Relaxed structures: P63/mmc Be(0001) on I41/amd ZrSiO4(100)

18 cells of Be(0001) on 2 of ZrSiO4(100), with [11-20] along [010]; the film is strained by +1.9% and −2.6% in the plane and +0.1% along its normal. The learned potential PET-MAD placed the film on the substrate, for up to three pairs of terminations. DFT then relaxed up to 6 Å on each side of the interface, with the rest of the substrate held and the rest of the film rigid, and the same atoms of each slab alone.

The interface (Be108O96Si24Zr24), relaxed in r2SCAN+rVV10:
252
Lattice="0 6.6055 0 -11.9793 0 0 0 0 43.2" pbc="T T F"
O -7.23 3.301 6.861
O -1.24 3.301 6.861
O -6.248 6.604 6.859
O -0.259 6.604 6.859
O -8.592 1.187 7.905
O -2.603 1.187 7.905
O -10.872 2.111 7.904
O -4.883 2.111 7.904
Si -6.021 3.301 7.918
Si -0.032 3.301 7.918
O -10.873 4.492 7.902
O -4.884 4.492 7.902
O -8.594 5.413 7.902
O -2.605 5.413 7.902
Si -7.455 6.603 7.919
Si -1.465 6.603 7.919
Zr -8.914 3.301 8.08
Zr -2.924 3.301 8.08
Zr -10.554 6.603 8.079
Zr -4.564 6.603 8.079
O -6.999 3.302 9.267
O -1.009 3.302 9.267
O -6.476 6.604 9.266
O -0.487 6.604 9.266
O -9.387 3.302 10.117
O -3.398 3.302 10.117
O -10.081 6.604 10.117
O -4.091 6.604 10.117
Zr -6.009 0 11.33
Zr -0.019 0 11.33
O -7.924 1.22 11.337
O -1.935 1.22 11.337
O -11.543 2.082 11.337
O -5.554 2.082 11.337
Si -10.474 3.302 11.334
Zr -7.467 3.303 11.33
Si -4.484 3.302 11.334
Zr -1.478 3.303 11.33
O -11.543 4.522 11.338
O -5.553 4.522 11.338
O -7.923 5.385 11.338
O -1.933 5.385 11.338
Si -8.993 6.604 11.333
Si -3.003 6.604 11.333
O -10.058 0 12.552
O -4.068 0 12.552
O -9.409 3.303 12.552
O -3.419 3.303 12.552
O -6.414 0 13.418
O -0.424 0 13.418
O -7.063 3.303 13.418
O -1.073 3.303 13.418
Zr -10.482 0 14.636
Si -7.487 0 14.636
Zr -4.492 0 14.636
Si -1.497 0 14.636
O -8.56 1.218 14.636
O -2.571 1.218 14.636
O -10.906 2.085 14.636
O -4.917 2.085 14.636
Zr -8.985 3.303 14.636
Si -5.99 3.303 14.636
Zr -2.995 3.303 14.636
Si 0 3.303 14.636
O -10.906 4.521 14.636
O -4.917 4.521 14.636
O -8.56 5.387 14.636
O -2.571 5.387 14.636
O -6.414 0 15.854
O -0.424 0 15.854
O -7.063 3.303 15.854
O -1.073 3.303 15.854
O -10.058 0 16.721
O -4.068 0 16.721
O -9.409 3.303 16.721
O -3.419 3.303 16.721
Si -8.985 0 17.939
Zr -5.99 0 17.939
Si -2.995 0 17.939
Zr 0 0 17.939
O -7.911 1.218 17.939
O -1.922 1.218 17.939
O -11.555 2.085 17.939
O -5.565 2.085 17.939
Si -10.482 3.303 17.939
Zr -7.487 3.303 17.939
Si -4.492 3.303 17.939
Zr -1.497 3.303 17.939
O -11.555 4.521 17.939
O -5.565 4.521 17.939
O -7.911 5.387 17.939
O -1.922 5.387 17.939
O -10.058 0 19.157
O -4.068 0 19.157
O -9.409 3.303 19.157
O -3.419 3.303 19.157
O -6.414 0 20.024
O -0.424 0 20.024
O -7.063 3.303 20.024
O -1.073 3.303 20.024
Si -7.49 0 21.243
Zr -4.494 0 21.216
O -2.561 1.221 21.237
O -10.914 2.083 21.237
Zr -8.98 3.303 21.215
Si -5.986 3.303 21.243
Si -0.007 3.303 21.247
O -10.914 4.523 21.236
O -2.561 5.385 21.237
Zr -10.491 0 21.259
Si -1.489 0 21.25
O -8.566 1.213 21.253
O -4.908 2.091 21.254
Zr -2.986 3.303 21.258
O -4.908 4.515 21.254
O -8.566 5.393 21.253
O -6.406 0.001 22.45
O -0.416 0.001 22.473
O -7.068 3.303 22.45
O -1.082 3.303 22.469
O -4.061 0.001 23.253
O -9.407 3.304 23.251
O -10.096 0.001 23.412
O -3.374 3.304 23.423
Si -2.976 0.001 24.446
Si -10.495 3.304 24.441
Zr -5.979 0.001 24.523
O -7.894 1.219 24.48
O -1.912 1.223 24.483
O -11.562 2.084 24.466
O -5.58 2.087 24.477
Zr -7.494 3.304 24.522
O -11.562 4.524 24.466
O -5.58 4.521 24.476
O -7.894 5.389 24.481
O -1.911 5.385 24.483
Si -8.952 0.001 24.553
Zr -0.019 0.001 24.617
Si -4.522 3.304 24.56
Zr -1.466 3.304 24.601
O -4.08 0.001 25.622
O -9.399 3.304 25.622
O -9.914 0.003 25.897
O -3.578 3.305 25.921
Be -3.791 0.003 27.217
Be -9.757 3.306 27.21
Be -9.819 1.069 27.331
Be -3.788 2.24 27.339
Be -3.788 4.371 27.339
Be -9.819 5.542 27.331
Be -11.808 2.194 27.422
Be -11.808 4.418 27.421
Be -11.915 0.003 27.527
Be -7.63 0.003 27.545
Be -5.833 1.118 27.51
Be -1.745 1.11 27.475
Be -7.713 2.187 27.541
Be -5.916 3.306 27.495
Be -7.713 4.426 27.541
Be -5.834 5.495 27.511
Be -1.744 5.501 27.475
Be -1.632 3.306 27.552
Be -9.069 0.003 29.192
Be -5.071 0.003 29.217
Be -11.075 1.091 29.211
Be -3.087 1.107 29.184
Be -9.091 2.208 29.176
Be -5.072 2.219 29.21
Be -11.09 3.306 29.209
Be -3.06 3.306 29.204
Be -9.091 4.404 29.176
Be -5.072 4.394 29.21
Be -11.075 5.521 29.211
Be -3.087 5.505 29.183
Be -1.122 0.003 29.292
Be -7.056 1.114 29.301
Be -1.06 2.183 29.278
Be -7.101 3.306 29.309
Be -1.06 4.429 29.278
Be -7.056 5.498 29.301
Be -11.774 0.003 31.032
Be -7.778 0.003 31.037
Be -3.776 0.003 31.006
Be -9.78 1.103 31
Be -5.777 1.107 31.044
Be -1.791 1.107 31.043
Be -11.771 2.205 31.039
Be -7.786 2.203 31.046
Be -3.782 2.206 31.004
Be -9.775 3.306 31.004
Be -5.781 3.306 31.031
Be -1.778 3.306 31.036
Be -11.771 4.407 31.039
Be -7.786 4.409 31.046
Be -3.782 4.406 31.004
Be -9.78 5.509 31.001
Be -5.777 5.505 31.044
Be -1.791 5.505 31.043
Be -9.069 0.003 32.832
Be -5.075 0.003 32.832
Be -1.082 0.003 32.832
Be -11.065 1.104 32.832
Be -7.072 1.104 32.832
Be -3.079 1.104 32.832
Be -9.069 2.205 32.832
Be -5.075 2.205 32.832
Be -1.082 2.205 32.832
Be -11.065 3.306 32.832
Be -7.072 3.306 32.832
Be -3.079 3.306 32.832
Be -9.069 4.407 32.832
Be -5.075 4.407 32.832
Be -1.082 4.407 32.832
Be -11.065 5.508 32.832
Be -7.072 5.508 32.832
Be -3.079 5.508 32.832
Be -11.769 0.003 34.618
Be -7.776 0.003 34.618
Be -3.783 0.003 34.618
Be -9.772 1.104 34.618
Be -5.779 1.104 34.618
Be -1.786 1.104 34.618
Be -11.769 2.204 34.618
Be -7.776 2.204 34.618
Be -3.783 2.204 34.618
Be -9.772 3.305 34.618
Be -5.779 3.305 34.618
Be -1.786 3.305 34.618
Be -11.769 4.406 34.618
Be -7.776 4.406 34.618
Be -3.783 4.406 34.618
Be -9.772 5.507 34.618
Be -5.779 5.507 34.618
Be -1.786 5.507 34.618
Be -9.074 0 36.446
Be -5.081 0 36.446
Be -1.088 0 36.446
Be -11.071 1.101 36.446
Be -7.078 1.101 36.446
Be -3.085 1.101 36.446
Be -9.074 2.202 36.446
Be -5.081 2.202 36.446
Be -1.088 2.202 36.446
Be -11.071 3.303 36.446
Be -7.078 3.303 36.446
Be -3.085 3.303 36.446
Be -9.074 4.404 36.446
Be -5.081 4.404 36.446
Be -1.088 4.404 36.446
Be -11.071 5.505 36.446
Be -7.078 5.505 36.446
Be -3.085 5.505 36.446

The strained slab of P63/mmc Be(0001) alone (Be108), relaxed in r2SCAN+rVV10:
108
Lattice="0 6.6055 0 -11.9793 0 0 0 0 22.4" pbc="T T F"
Be -11.762 0.003 6.672
Be -7.769 0.003 6.672
Be -3.776 0.003 6.672
Be -9.765 1.104 6.672
Be -5.772 1.104 6.672
Be -1.779 1.104 6.672
Be -11.762 2.204 6.672
Be -7.769 2.204 6.672
Be -3.775 2.204 6.672
Be -9.765 3.306 6.672
Be -5.772 3.306 6.672
Be -1.779 3.305 6.672
Be -11.762 4.406 6.672
Be -7.769 4.406 6.672
Be -3.775 4.407 6.672
Be -9.765 5.507 6.672
Be -5.772 5.507 6.672
Be -1.779 5.507 6.672
Be -9.063 0.003 8.499
Be -5.069 0.003 8.499
Be -1.076 0.003 8.499
Be -11.059 1.104 8.499
Be -7.066 1.104 8.499
Be -3.073 1.104 8.499
Be -9.063 2.205 8.5
Be -5.069 2.205 8.499
Be -1.077 2.205 8.499
Be -11.059 3.306 8.5
Be -7.066 3.306 8.499
Be -3.073 3.306 8.499
Be -9.063 4.407 8.5
Be -5.069 4.407 8.499
Be -1.077 4.406 8.499
Be -11.059 5.508 8.499
Be -7.066 5.508 8.499
Be -3.073 5.508 8.5
Be -11.762 0.004 10.296
Be -7.769 0.004 10.296
Be -3.776 0.004 10.296
Be -9.766 1.105 10.296
Be -5.773 1.105 10.296
Be -1.779 1.105 10.296
Be -11.762 2.205 10.296
Be -7.769 2.205 10.296
Be -3.776 2.205 10.296
Be -9.766 3.306 10.296
Be -5.773 3.306 10.296
Be -1.78 3.306 10.296
Be -11.762 4.407 10.296
Be -7.769 4.407 10.296
Be -3.776 4.407 10.296
Be -9.766 5.508 10.296
Be -5.773 5.508 10.296
Be -1.779 5.508 10.296
Be -9.057 0.005 12.09
Be -5.064 0.005 12.09
Be -1.071 0.005 12.09
Be -11.054 1.105 12.09
Be -7.061 1.105 12.09
Be -3.067 1.105 12.09
Be -9.057 2.206 12.09
Be -5.064 2.206 12.09
Be -1.071 2.206 12.09
Be -11.054 3.307 12.09
Be -7.061 3.307 12.09
Be -3.067 3.307 12.09
Be -9.057 4.408 12.09
Be -5.064 4.408 12.09
Be -1.071 4.408 12.09
Be -11.054 5.509 12.09
Be -7.061 5.509 12.09
Be -3.067 5.509 12.09
Be -11.758 0.004 13.876
Be -7.764 0.004 13.876
Be -3.771 0.004 13.876
Be -9.761 1.105 13.876
Be -5.768 1.105 13.876
Be -1.775 1.105 13.876
Be -11.758 2.206 13.876
Be -7.764 2.206 13.876
Be -3.771 2.206 13.876
Be -9.761 3.307 13.876
Be -5.768 3.307 13.876
Be -1.775 3.307 13.876
Be -11.758 4.407 13.876
Be -7.764 4.407 13.876
Be -3.771 4.407 13.876
Be -9.761 5.508 13.876
Be -5.768 5.508 13.876
Be -1.775 5.508 13.876
Be -9.063 0.001 15.705
Be -5.07 0.001 15.705
Be -1.077 0.001 15.705
Be -11.059 1.102 15.705
Be -7.066 1.102 15.705
Be -3.073 1.102 15.705
Be -9.063 2.203 15.705
Be -5.07 2.203 15.705
Be -1.077 2.203 15.705
Be -11.059 3.304 15.705
Be -7.066 3.304 15.705
Be -3.073 3.304 15.705
Be -9.063 4.405 15.705
Be -5.07 4.405 15.705
Be -1.077 4.405 15.705
Be -11.059 5.506 15.705
Be -7.066 5.506 15.705
Be -3.073 5.506 15.705
